Relaxed crystal structures

RbKMn2Ga4(PO4)6·4H2O (C2), relaxed in r2SCAN+U:
{"group": "C2", "cell": {"a": 13.534, "b": 10.192, "c": 8.877, "beta": 107.97}, "sites": [["Rb", "2a", 0, -0.0003, 0], ["K", "2b", 0, 0.7226, 0.5], ["Mn", "2a", 0, 0.6442, 0], ["Mn", "2b", 0, 0.0781, 0.5], ["Ga", "4c", 0.1698, 0.4349, 0.8203], ["Ga", "4c", 0.1694, 0.2871, 0.3206], ["H", "4c", 0.1466, 0.5946, 0.308], ["H", "4c", 0.149, 0.1279, 0.8045], ["H", "4c", 0.1529, 0.7424, 0.2632], ["H", "4c", 0.156, 0.9799, 0.7588], ["P", "2a", 0, 0.361, 0], ["P", "2b", 0, 0.3637, 0.5], ["P", "4c", 0.2131, 0.7333, 0.928], ["P", "4c", 0.2109, 0.9864, 0.427], ["O", "4c", 0.0578, 0.2693, 0.1354], ["O", "4c", 0.0584, 0.456, 0.6347], ["O", "4c", 0.0715, 0.2675, 0.4481], ["O", "4c", 0.0721, 0.4568, 0.9488], ["O", "4c", 0.1042, 0.7603, 0.933], ["O", "4c", 0.1019, 0.9574, 0.4308], ["O", "4c", 0.1051, 0.6684, 0.2518], ["O", "4c", 0.1086, 0.0544, 0.7456], ["O", "4c", 0.2039, 0.27, 0.9123], ["O", "4c", 0.2061, 0.4515, 0.4126], ["O", "4c", 0.2297, 0.8154, 0.7921], ["O", "4c", 0.2294, 0.9041, 0.2924], ["O", "4c", 0.233, 0.1326, 0.4073], ["O", "4c", 0.2365, 0.5872, 0.9095]]}

YMnW2O8 (P-1), relaxed in r2SCAN+U:
{"group": "P-1", "cell": {"a": 5.066, "b": 5.728, "c": 10.085, "alpha": 91.88, "beta": 94.62, "gamma": 91.03}, "sites": [["Y", "2i", 0.2226, 0.2945, 0.2383], ["Mn", "2i", 0.2521, 0.2848, 0.7647], ["W", "2i", 0.2493, 0.8168, 0.0091], ["W", "2i", 0.2512, 0.8185, 0.4961], ["O", "2i", 0.0258, 0.0561, 0.8808], ["O", "2i", 0.0429, 0.1036, 0.4028], ["O", "2i", 0.0876, 0.6241, 0.3716], ["O", "2i", 0.1329, 0.5865, 0.8788], ["O", "2i", 0.3789, 0.6238, 0.1425], ["O", "2i", 0.4025, 0.6289, 0.6142], ["O", "2i", 0.4599, 0.1066, 0.1006], ["O", "2i", 0.4621, 0.0986, 0.6067]]}

YMnW2O8 (P2/c), relaxed in r2SCANh:
{"group": "P2/c", "cell": {"a": 5.098, "b": 5.645, "c": 10.794, "beta": 112.76}, "sites": [["Y", "2e", 0, 0.2117, 0.25], ["Mn", "2f", 0.5, 0.8009, 0.25], ["W", "4g", 0.2401, 0.3198, 0.992], ["O", "4g", 0.1385, 0.4252, 0.6167], ["O", "4g", 0.2364, 0.1078, 0.118], ["O", "4g", 0.2605, 0.1194, 0.8634], ["O", "4g", 0.3612, 0.3941, 0.406]]}

BaMn2Si2O7 (C2/c), relaxed in r2SCAN+U:
{"group": "C2/c", "cell": {"a": 7.306, "b": 12.991, "c": 14.007, "beta": 90.17}, "sites": [["Ba", "8f", 0.1972, 0.0168, 0.1212], ["Mn", "4e", 0, 0.2295, 0.25], ["Mn", "4e", 0, 0.7697, 0.25], ["Mn", "8f", 0.0328, 0.2334, 0.5094], ["Si", "8f", 0.1732, 0.3986, 0.6199], ["Si", "8f", 0.214, 0.3781, 0.1349], ["O", "8f", 0.0085, 0.3263, 0.8655], ["O", "8f", 0.0853, 0.2778, 0.1149], ["O", "8f", 0.087, 0.4831, 0.1207], ["O", "8f", 0.117, 0.1091, 0.9386], ["O", "8f", 0.1731, 0.1115, 0.2982], ["O", "8f", 0.2226, 0.1334, 0.7541], ["O", "8f", 0.2477, 0.3663, 0.5149]]}

MnH2P2O7 (C2/c), relaxed in r2SCAN+U:
{"group": "C2/c", "cell": {"a": 7.107, "b": 7.893, "c": 9.412, "beta": 101.03}, "sites": [["Mn", "4a", 0, 0, 0], ["H", "8f", 0.2016, 0.2947, 0.1417], ["P", "8f", 0.1686, 0.3774, 0.687], ["O", "4e", 0, 0.5303, 0.25], ["O", "8f", 0.0935, 0.2246, 0.6033], ["O", "8f", 0.1807, 0.1745, 0.1725], ["O", "8f", 0.2439, 0.0158, 0.8889]]}

ZnMnSnO4 (P4122), relaxed in r2SCAN+U:
{"group": "P4_122", "cell": {"a": 6.229, "c": 8.743}, "sites": [["Zn", "4a", 0, 0.2292, 0], ["Mn", "4c", 0.2506, 0.2506, 0.375], ["Sn", "4b", 0.5, 0.2383, 0], ["O", "8d", 0.0204, 0.2562, 0.7585], ["O", "8d", 0.259, 0.4763, 0.987]]}
